Relaxed structures: Pm-3m SrTiO3(110) on Fm-3m Ba2MgWO6(110)

2 cells of SrTiO3(110) on 1 of Ba2MgWO6(110), with [1-10] along [1-10]; the film is strained by +3.5% and +3.5% in the plane and −1.9% along its normal. The learned potential PET-MAD placed the film on the substrate, for up to three pairs of terminations. DFT then relaxed up to 6 Å on each side of the interface, with the rest of the substrate held and the rest of the film rigid, and the same atoms of each slab alone.

The interface (14 Ba, 7 Mg, 84 O, 14 Sr, 14 Ti and 7 W atoms), relaxed in r2SCAN+rVV10:
140
Lattice="5.7104 0 0 0 8.0757 0 0 0 53.76" pbc="T T F"
O 1.409 4.038 7.318
O 4.299 4.038 7.318
W 5.709 4.04 8.421
O 5.707 2.029 8.567
Ba 2.855 2.199 8.602
Ba 2.856 5.879 8.605
O 5.709 6.047 8.565
Mg 5.709 0.002 8.894
O 1.367 4.038 9.974
O 4.342 4.039 9.973
O 1.541 8.074 10.043
O 4.168 8.073 10.043
Ba 0.001 2.101 11.415
Mg 2.855 4.038 11.431
Ba 0 5.977 11.416
W 2.856 0.001 11.474
O 2.855 1.92 11.455
O 2.853 6.156 11.458
O 1.49 0 12.812
O 4.22 0 12.812
O 1.365 4.038 12.937
O 4.346 4.038 12.937
Mg 0 0 14.302
Ba 2.855 2.019 14.302
O 0 2.108 14.302
W 0 4.038 14.302
O 0 5.968 14.302
Ba 2.855 6.057 14.302
O 1.365 4.038 15.667
O 4.346 4.038 15.667
O 1.49 0 15.793
O 4.22 0 15.793
W 2.855 0 17.157
O 2.855 1.93 17.157
Ba 0 2.019 17.157
Mg 2.855 4.038 17.157
Ba 0 6.057 17.157
O 2.855 6.146 17.157
O 1.49 0 18.522
O 4.22 0 18.522
O 1.365 4.038 18.648
O 4.346 4.038 18.648
Mg 0 0 20.013
Ba 2.855 2.019 20.013
O 0 2.108 20.013
W 0 4.038 20.013
O 0 5.968 20.013
Ba 2.855 6.057 20.013
O 1.365 4.038 21.378
O 4.346 4.038 21.378
O 1.489 8.075 21.504
O 4.23 8.07 21.524
W 2.847 0.012 22.844
O 2.869 1.925 22.846
Ba 0.003 2.066 22.889
Mg 2.878 4.028 22.92
Ba 0.003 5.998 22.887
O 2.829 6.154 22.866
O 1.494 0.059 24.235
O 4.449 4.003 24.288
O 4.166 8.046 24.262
O 1.437 4.007 24.495
Mg 5.687 8.058 25.451
O 0.163 6.046 25.748
Ba 2.81 6.074 25.717
O 5.585 2.016 25.757
W 5.686 4.01 25.819
Ba 2.829 2.052 25.875
O 4.223 4.377 26.805
O 1.038 3.75 27.345
O 3.098 7.639 27.814
O 3.403 2.734 28.262
Ti 1.953 3.087 29.136
Sr 4.696 5.083 29.107
O 2.052 5.402 29.24
Sr 4.731 1.121 29.326
O 1.454 1.255 29.262
Ti 2.035 7.262 29.253
O 0.209 7.144 30.293
O 0.136 3.363 30.371
O 3.196 7.498 30.61
O 3.023 3.199 30.736
Sr 1.865 1.234 31.939
O 4.8 1.272 31.892
Ti 4.711 3.147 31.854
Sr 1.871 5.173 31.866
O 4.576 5.315 31.887
Ti 4.763 7.149 31.868
O 0.469 7.248 33.137
O 0.476 3.296 33.156
O 3.309 7.323 33.248
O 3.328 3.224 33.309
O 1.875 1.218 34.572
Sr 4.73 1.218 34.572
Ti 1.875 3.237 34.572
O 1.875 5.256 34.572
Sr 4.73 5.256 34.572
Ti 1.875 7.274 34.572
O 0.447 3.237 35.925
O 3.302 3.237 35.925
O 0.447 7.274 35.925
O 3.302 7.274 35.925
Sr 1.875 1.218 37.278
O 4.73 1.218 37.278
Ti 4.73 3.237 37.278
Sr 1.875 5.256 37.278
O 4.73 5.256 37.278
Ti 4.73 7.274 37.278
O 0.447 3.237 38.632
O 3.302 3.237 38.632
O 0.447 7.274 38.632
O 3.302 7.274 38.632
O 1.875 1.218 39.985
Sr 4.73 1.218 39.985
Ti 1.875 3.237 39.985
O 1.875 5.256 39.985
Sr 4.73 5.256 39.985
Ti 1.875 7.274 39.985
O 0.447 3.237 41.339
O 3.302 3.237 41.339
O 0.447 7.274 41.339
O 3.302 7.274 41.339
Sr 1.933 1.187 42.657
O 4.71 1.251 42.688
Ti 4.795 3.138 42.701
Sr 1.933 5.225 42.657
O 4.71 5.289 42.688
Ti 4.795 7.176 42.701
O 3.08 3.235 43.862
O 3.08 7.273 43.862
O 0.152 3.243 44.224
O 0.152 7.281 44.224
O 1.722 1.223 45.427
Sr 4.779 1.195 45.393
Ti 2.14 3.212 45.389
Sr 4.779 5.233 45.393
O 1.722 5.261 45.427
Ti 2.14 7.25 45.389
O 3.52 3.225 46.441
O 3.52 7.263 46.441

The strained slab of Pm-3m SrTiO3(110) alone (42 O, 14 Sr and 14 Ti atoms), relaxed in r2SCAN+rVV10:
70
Lattice="5.7104 0 0 0 8.0757 0 0 0 32" pbc="T T F"
O 3.416 3.242 6.858
O 3.416 7.28 6.858
O 1.666 1.206 7.902
Sr 4.685 1.235 7.861
Ti 2.049 3.265 7.928
O 1.665 5.244 7.902
Sr 4.685 5.273 7.862
Ti 2.049 7.303 7.928
O 0.064 3.228 8.997
O 0.063 7.266 8.997
O 3.002 3.237 9.456
O 3.001 7.275 9.456
Sr 1.881 1.245 10.628
O 4.657 1.18 10.569
Ti 4.75 3.331 10.555
O 4.658 5.218 10.569
Sr 1.88 5.283 10.627
Ti 4.75 7.369 10.555
O 0.467 3.232 11.834
O 0.467 7.271 11.834
O 3.309 3.224 12.005
O 3.309 7.262 12.005
O 1.871 1.223 13.28
Sr 4.726 1.223 13.28
Ti 1.871 3.242 13.28
O 1.871 5.261 13.28
Sr 4.726 5.261 13.28
Ti 1.871 7.28 13.28
O 0.443 3.242 14.633
O 3.298 3.242 14.633
O 0.443 7.28 14.633
O 3.298 7.28 14.633
Sr 1.871 1.223 15.987
O 4.726 1.223 15.987
Ti 4.726 3.242 15.987
Sr 1.871 5.261 15.987
O 4.726 5.261 15.987
Ti 4.726 7.28 15.987
O 0.443 3.242 17.34
O 3.298 3.242 17.34
O 0.443 7.28 17.34
O 3.298 7.28 17.34
O 1.871 1.223 18.694
Sr 4.726 1.223 18.694
Ti 1.871 3.242 18.694
O 1.871 5.261 18.694
Sr 4.726 5.261 18.694
Ti 1.871 7.28 18.694
O 0.443 3.242 20.047
O 3.298 3.242 20.047
O 0.443 7.28 20.047
O 3.298 7.28 20.047
Sr 1.929 1.192 21.366
O 4.707 1.257 21.397
Ti 4.791 3.143 21.409
Sr 1.929 5.23 21.366
O 4.707 5.294 21.397
Ti 4.791 7.181 21.409
O 3.076 3.24 22.57
O 3.076 7.278 22.57
O 0.149 3.248 22.933
O 0.149 7.286 22.933
O 1.719 1.228 24.135
Sr 4.775 1.2 24.101
Ti 2.137 3.217 24.098
Sr 4.775 5.238 24.101
O 1.719 5.266 24.135
Ti 2.137 7.255 24.098
O 3.516 3.231 25.149
O 3.516 7.269 25.149
